Relaxed structures: amorphous As27Ge18Si14Te33.6Se7.4

A learned potential made each cell by melting and quenching, and set its density. DFT then relaxed only the atoms.

A cell of the glass (As22Ge14Se6Si11Te27), relaxed in r2SCAN-D3:
80
Lattice="13.478 0 0 0 13.478 0 0 0 13.478" pbc="T T T"
Si 8.948 12.156 0.011
As 6.663 6.697 0.145
As 0.214 0.304 0.227
Ge 2.691 6.864 0.151
Te 9.315 6.884 0.304
Si 1.088 2.515 0.677
Te 0.236 7.694 0.667
Ge 4.762 0.87 0.836
Si 3.44 2.967 0.943
As 10.094 0.29 1.232
Si 6.639 4.832 1.612
Se 7.935 10.797 1.587
Te 3.345 12.266 1.569
Si 8.371 1.815 1.851
Te 5.729 8.189 2.137
Ge 3.745 6.439 2.322
As 13.002 0.204 2.621
As 6.327 0.91 2.716
As 4.616 4.189 2.692
As 13.448 2.673 2.794
Si 0.52 7.785 3.163
Si 7.054 12.21 3.193
As 8.28 5.304 3.318
As 9.467 3.142 3.517
Ge 1.796 13.242 3.49
Te 11.77 9.983 3.693
As 0.911 10.094 3.694
Se 2.066 6.375 4.02
Te 2.204 2.28 4.105
As 11.857 7.358 4.125
Te 5.186 10.873 4.307
Te 8.739 12.804 4.952
Se 11.989 3.851 5.306
Ge 8.223 1.916 5.36
Si 7.032 5.197 5.388
As 5.976 3.057 5.738
Te 5.207 6.91 5.949
Te 9.02 8.816 5.932
Ge 6.473 9.211 5.939
Ge 1.828 12.479 5.861
As 1.483 10.061 6.135
Te 12.729 7.422 6.631
Te 12.944 13.361 6.597
Se 3.305 4.116 6.842
As 13.364 4.773 6.778
Te 3.645 0.35 7.045
As 12.684 10.628 6.985
Se 8.588 5.359 7.072
Ge 1.676 2.165 7.393
Te 8.942 1.662 7.915
Ge 7.169 3.539 7.854
Te 5.572 10.169 8.225
Ge 8.867 8.689 8.628
Te 9.403 11.311 8.779
Si 3.366 4.184 9.098
Te 11.854 3.92 9.317
Te 13.462 10.33 9.519
Ge 6.519 7.996 9.617
Te 1.744 6.097 9.656
Te 10.858 7.551 9.906
As 2.179 2.315 9.951
Te 5.809 4.246 9.95
Ge 7.024 11.518 10.324
Te 11.644 0.676 10.531
Si 0.618 3.989 10.533
Ge 11.389 11.55 10.545
Te 4.315 12.083 11.076
As 10.047 3.829 11.219
As 9.099 6.176 11.269
Se 7.265 9.476 11.562
As 7.909 13.395 11.719
Te 3.433 8.583 11.845
As 5.571 0.732 11.984
Te 3.672 4.635 12.499
As 0.166 4.289 12.853
Te 10.838 10.577 12.885
Si 11.583 1.219 13.037
Ge 5.133 10.229 13.065
As 11.331 3.591 13.313
Te 7.523 3.17 13.406

A cell of the glass (As22Ge15Se6Si11Te27), relaxed in r2SCAN-D3:
81
Lattice="13.5264 0 0 0 13.5264 0 0 0 13.5264" pbc="T T T"
As 0.981 1.414 -0.001
Te 7.293 9.82 0.296
As 8.217 12.319 0.472
Te 13.49 5.757 0.712
As 12.23 1.606 0.807
Ge 3.119 3.713 0.755
Te 4.85 1.405 0.923
Si 6.816 3.007 1.201
As 9.953 4.403 1.398
Ge 10.617 12.025 1.356
As 9.011 2.067 1.595
Si 12.239 3.806 1.745
Te 10.412 9.278 1.689
Te 3.37 10.537 1.838
Te 5.847 6.826 1.949
Te 13.192 9.723 2.088
Si 5.882 10.68 2.212
As 6.935 12.796 2.535
Ge 5.974 4.459 2.961
Te 1.758 0.053 3.057
Ge 12.882 1.113 3.121
Te 3.433 4.107 3.426
Ge 9.721 7.172 3.506
Se 12.928 3.371 3.907
Se 12.051 6.506 4.079
As 6.512 9.507 4.165
Te 11.078 13.048 4.215
Te 9.287 1.715 4.297
Si 13.19 8.471 4.272
Si 2.781 10.288 4.311
Se 1.964 8.105 4.53
As 7.812 11.627 4.599
As 5.344 0.933 4.662
As 1.037 11.867 4.906
Ge 2.954 1.79 5.174
Te 7.434 4.351 5.151
Si 4.807 10.462 5.532
Se 12.27 9.595 5.987
Te 8.928 8.256 6.056
As 5.977 12.511 6.085
As 4.973 6.938 6.187
Si 6.172 2.443 6.282
Te 1.257 5.585 6.599
Te 2.152 13.058 7.04
As 0.176 1.352 7.099
Ge 11.322 7.563 7.243
Si 4.481 8.984 7.366
As 7.127 6.832 7.503
As 9.612 0.824 7.553
Si 3.597 5.601 7.612
Te 4.1 3.101 7.653
As 12.042 11.821 8.128
As 0.69 3.558 8.24
Te 11.622 4.004 8.184
Te 7.427 1.929 8.405
As 2.401 9.552 8.395
Te 9.508 11.952 8.71
Te 6.386 8.913 9.059
Ge 12.919 0.338 9.231
Ge 10.94 1.781 9.384
Te 10.211 8.661 9.534
Se 3.659 5.902 9.869
As 13.31 6.692 9.92
Ge 2.069 7.695 10.028
Ge 13.065 10.799 10.147
Ge 3.989 10.388 10.276
Te 3.49 13.207 10.359
Si 1.022 12.679 10.675
Se 5.454 3.094 11.135
As 12.303 8.612 11.097
Te 0.761 2.855 11.299
Te 9.632 1.904 11.656
Ge 12.799 5 11.831
Te 8.237 5.855 11.765
Ge 5.728 0.775 11.919
Te 2.472 9.141 12.141
Te 11.702 12.102 12.141
Ge 10.281 4.35 12.42
Si 6.443 4.337 12.784
As 0.646 12.527 12.983
As 4.632 5.695 13.46

A cell of the glass (As22Ge15Se6Si12Te28), relaxed in r2SCAN-D3:
83
Lattice="13.6406 0 0 0 13.6406 0 0 0 13.6406" pbc="T T T"
As 2.817 11.081 0.202
Te 5.024 1.319 0.308
Te 4.557 5.223 0.353
As 12.309 6.93 0.962
Se 1.62 2.411 1.092
Te 8.404 8.678 1.295
As 5.101 11.368 1.315
Si 3.214 3.808 1.936
As 6.751 3.394 2.051
Te 1.634 12.544 2.062
Ge 8.525 11.406 2.159
Ge 4.085 13.427 2.213
Te 11.332 10.878 2.272
Te 2.962 8.558 2.376
Ge 10.798 8.257 2.476
Te 11.792 3.962 2.652
Te 8.477 1.71 3.172
Si 4.816 3.029 3.436
As 1.033 7.098 3.397
Te 7.599 5.405 3.518
Si 2.263 5.068 3.625
Ge 0.241 3.895 4.202
As 4.869 0.809 4.338
Te 0.431 1.199 4.599
Ge 10.448 7.228 4.75
As 4.225 8.512 4.717
Ge 10.768 4.761 4.941
As 4.3 10.977 4.949
Si 8.664 3.497 4.969
As 4.251 4.842 4.998
Te 8.087 8.275 5.277
Ge 1.879 8.129 5.472
Se 0.668 10.373 5.486
Ge 2.863 1.188 5.693
Te 10.047 11.508 5.846
Te 10.478 1.267 5.859
As 12.851 4.588 6.33
Si 12.656 2.244 6.572
As 6.982 3.026 6.623
Si 2.654 11.031 6.665
Te 3.097 3.449 6.927
Te 6.082 11.036 6.871
As 11.359 7.862 6.954
Si 9.545 9.399 7.011
Si 13.186 9.322 7.372
Te 6.829 5.465 7.531
As 5.089 8.729 7.629
Te 2.674 13.255 7.763
As 1.355 7.787 7.878
Ge 10.818 13.013 7.951
As 10.076 3.761 8.441
Si 8.244 2.288 8.544
As 2.93 9.601 8.576
Te 13.508 1.386 8.737
Te 8.316 13.499 9.052
Se 8.779 9.6 9.196
Te 12.562 10.818 9.229
Ge 5.21 4.642 9.534
Ge 6.529 8.719 9.636
As 1.519 4.724 9.816
As 11.398 2.565 10.017
Ge 8.627 5.15 10.276
Se 7.079 3.083 10.447
Te 11.698 6.891 10.371
Ge 12.796 4.486 10.588
Ge 0.386 8.375 10.792
Te 6.183 6.632 11.135
As 2.287 6.668 11.132
As 5.27 12.436 11.094
Se 2.344 2.954 11.19
Te 5.422 9.895 11.653
Te 2.749 12.712 11.782
Te 12.196 12.626 12.387
As 9.548 9.186 12.634
Ge 10.619 6.939 12.813
Se 12.731 3.943 12.906
Si 1.334 3.864 13.012
Te 9.247 4.802 12.982
Si 11.502 10.534 13.349
Si 6.112 12.771 13.306
As 2.092 6.064 13.446
Te 8.626 12.651 13.375
Te 13.564 8.997 13.483

A cell of the glass (As22Ge14Se6Si11Te27), relaxed in r2SCAN-D3:
80
Lattice="13.478 0 0 0 13.478 0 0 0 13.478" pbc="T T T"
As 4.679 1.239 0.334
Si 5.494 12.471 0.459
As 10.184 10.99 0.592
Si 12.876 1.766 0.745
Ge 6.885 6.276 1.018
Se 7.495 8.662 1.019
As 0.623 11.679 0.988
As 9.468 13.311 1.28
Te 1.402 6.644 1.498
Te 6.614 2.531 1.565
Te 4.134 10.686 1.595
Ge 3.567 5.225 1.683
Te 11.121 3.007 2.016
Te 7.279 12.278 2.194
As 0.555 0.312 2.255
As 3.093 2.951 2.686
As 0.427 10.161 2.949
Te 8.53 4.846 3.281
Te 4.971 6.733 3.318
Ge 10.159 0.976 3.431
As 11.607 10.779 3.387
Te 11.601 6.585 3.582
Si 12.205 13.108 3.725
Ge 5.292 2.675 3.827
Ge 0.655 5.98 3.865
Te 1.292 3.546 4.522
As 1.696 11.685 4.498
Ge 6.264 4.87 4.608
Si 10.138 5.26 5.142
Te 5.589 0.563 5.326
Te 11.585 9.613 5.723
As 0.1 13.168 5.668
Ge 8.286 0.876 5.759
Te 4.714 10.066 5.795
Te 1.147 7.442 6.109
Se 11.133 3.481 6.189
Ge 2.131 9.999 6.258
Ge 6.715 6.157 6.717
As 4.025 4.146 6.999
As 9.175 6.357 7.005
Te 8.662 11.918 6.97
Ge 12.528 11.534 7.188
As 6.033 8.503 7.417
Te 7.446 2.845 7.694
Si 9.622 4.169 7.812
Ge 2.696 6.079 7.787
Te 2.866 2.177 8.229
Se 1.075 10.682 8.284
As 5.845 4.811 8.617
As 10.62 12.508 8.608
Te 4.171 7.794 9.059
Te 11.853 7.423 9.154
As 9.603 8.73 9.269
Te 1.022 5.419 9.709
Se 10.635 3.947 9.824
Te 6.425 13.39 10.029
Te 13.228 1.105 10.339
Si 10.436 10.718 10.283
As 9.094 2.172 10.494
Ge 3.231 3.18 10.67
As 8.325 7.288 10.88
As 12.743 10.73 10.99
Te 2.989 11.929 11.185
Si 12.695 8.394 11.326
Se 5.745 9.564 11.299
Ge 5.282 1.846 11.442
Te 1.592 7.49 11.552
Te 7.273 3.605 11.748
Si 5.447 11.79 11.683
As 1.774 1.526 12.013
As 8.838 11.219 11.988
As 9.623 0.599 12.281
Si 7.766 9.095 12.305
Si 11.99 0.494 12.434
Te 9.692 5.924 12.653
Te 4.658 5.622 12.832
Si 12.191 11.723 13.054
Ge 2.332 10.299 13.157
Se 0.777 3.339 13.316
Te 11.358 8.018 13.448

A cell of the glass (As22Ge15Se6Si12Te28), relaxed in r2SCAN-D3:
83
Lattice="13.6406 0 0 0 13.6406 0 0 0 13.6406" pbc="T T T"
As 13.102 12.927 0.063
Te 12.409 8.153 0.407
Si 6.63 6.596 0.788
Te 8.488 2.792 1.039
As 5.348 8.582 1.227
Te 13.157 1.593 1.312
Ge 10.7 6.205 1.294
As 9.463 12.454 1.284
Te 6.835 12.251 1.365
As 0.661 11.034 2.294
Si 9.448 0.896 2.415
As 4.902 2.428 2.448
Ge 7.158 9.809 2.563
Se 1.962 4.895 2.678
Si 6.985 3.537 2.946
Se 6.989 5.829 2.974
Te 1.895 8.586 2.983
As 10.467 9.612 3.207
As 11.674 1.099 3.436
Te 3.99 12.23 3.444
As 4.517 7.867 3.487
As 12.233 11.251 3.617
Si 3.345 3.521 3.847
As 1.462 12.896 3.752
Te 11.599 3.715 3.87
Si 5.331 0.679 4.007
Ge 7.771 0.573 4.147
Te 11.482 7.365 4.2
Ge 0.449 4.234 4.511
As 5.712 9.766 4.678
As 8.119 2.92 4.946
As 1.75 2.207 4.985
Ge 0.203 8.211 5.081
Si 9.546 10.115 5.386
Se 4.403 4.753 5.605
Si 13.039 10.478 5.678
Te 7.985 12.156 5.743
Te 7.721 8.405 5.899
As 1.066 12.149 6.165
Ge 6.254 3.32 6.481
Te 4.815 1.054 6.582
Te 0.512 5.975 6.556
Te 12.892 0.329 6.68
Ge 2.895 3.109 7.042
As 11.228 10.086 7.132
Te 9.28 5.372 7.448
Ge 10.879 12.55 7.74
Ge 3.289 7.974 7.942
As 6.846 4.824 8.404
Te 9.089 1.208 8.486
Te 0.722 8.319 8.895
Ge 6.87 13.368 8.967
Te 12.553 3.665 9.279
Te 3.692 5.552 9.274
Te 4.164 10.245 9.35
Si 10.477 5.108 9.625
Te 8.135 10.896 9.67
Ge 7.701 2.934 9.882
Ge 12.126 12.509 9.977
Te 1.084 12.987 9.97
Se 10.961 7.249 10.298
Te 3.949 1.793 10.443
As 0.969 6.561 10.813
Te 6.714 7.564 10.786
As 6.396 1.194 11.066
Ge 2.052 10.283 11.085
Se 11.891 10.477 11.25
As 9.172 4.168 11.389
Si 4.566 6.466 11.44
Ge 6.058 10.118 11.362
Ge 11.324 2.874 11.492
Si 9.683 10.911 11.695
Si 12.523 6.82 11.949
As 11.557 0.3 11.962
As 9.294 13.144 12.542
Si 1.543 13.244 12.48
Te 2.618 7.741 12.554
Te 2.49 1.933 12.807
Se 3.03 11.641 13.028
Te 5.305 4.767 13.192
As 8.744 6.839 13.241
Te 12.379 4.617 13.292
Te 8.768 9.446 13.58

A cell of the glass (As22Ge15Se6Si11Te27), relaxed in r2SCAN-D3:
81
Lattice="13.5264 0 0 0 13.5264 0 0 0 13.5264" pbc="T T T"
Si 2.595 4.062 0.063
As 3.76 1.991 0.227
As 0.243 3.727 0.212
Te 7.59 13.376 0.642
Se 5.704 3.325 0.875
Se 4.447 11.467 1
Te 6.295 7.551 1.224
Ge 2.098 10.959 1.179
Te 13.155 7.54 1.396
Te 9.984 5.373 1.544
As 7.993 10.98 1.592
Te 11.393 1.555 1.842
As 2.991 5.628 1.808
Si 0.63 5.221 2.038
As 2.389 8.759 2.246
Ge 4.741 9.427 2.245
Ge 9.104 0.595 2.628
Si 4.5 4.078 2.725
Te 0.766 12.627 2.658
Ge 10.598 7.712 2.979
Si 11.19 3.724 3.087
Te 9.76 11.686 3.358
As 7.921 2.61 3.475
Si 6.742 7.182 3.69
As 13.06 10.501 3.655
Te 3.79 1.999 3.98
As 13.242 4.369 4.047
Se 5.831 5.12 4.31
Si 1.575 9.503 4.368
Ge 12.361 6.639 4.637
Se 8.712 7.317 4.716
Te 5.679 9.28 4.672
Ge 6.18 1.837 5.071
Te 9.788 3.301 5.138
As 1.246 7.306 5.214
Te 6.503 12.816 5.447
Te 2.983 11.107 5.729
Te 12.264 11.123 6.053
As 0.311 1.193 6.802
Ge 0.936 12.313 6.908
As 2.497 4.11 6.998
As 11.539 6.632 7.058
Te 8.607 13.18 7.189
As 5.636 6.432 7.309
Ge 5.912 2.677 7.423
As 12.273 4.307 7.372
Te 0.417 7.633 7.748
Te 8.136 5.843 7.91
Te 4.189 0.714 7.994
Si 2.045 2.066 8.219
Te 5.746 10.291 8.298
As 4.529 4.509 8.392
Si 0.812 5.091 8.397
Te 11.864 0.735 8.621
Ge 8.034 3.347 8.745
Ge 10.745 3.12 8.982
Se 0.904 11.258 9.098
Si 5.443 7.835 9.225
Te 9.975 10.203 9.377
As 7.394 13.358 9.59
Si 7.624 11 9.961
Te 3.115 8.08 10.173
As 1.37 2.082 10.542
Si 1.251 4.476 10.614
Ge 4.3 10.394 10.653
As 2.449 12.165 10.668
Te 9.574 0.238 10.938
Te 7.139 7.61 11.038
As 3.843 2.34 11.215
Te 7.14 3.595 11.165
Se 11.024 3.736 11.241
As 3.465 4.812 11.487
Te 13.216 8.916 11.455
Ge 11.087 10.426 11.738
As 6.593 10.043 11.943
As 0.269 5.724 12.349
Ge 0.979 11.067 12.436
Ge 9.211 2.521 12.465
Te 12.326 12.52 12.642
Ge 11.481 6.642 12.912
Te 9.391 9.35 13.425
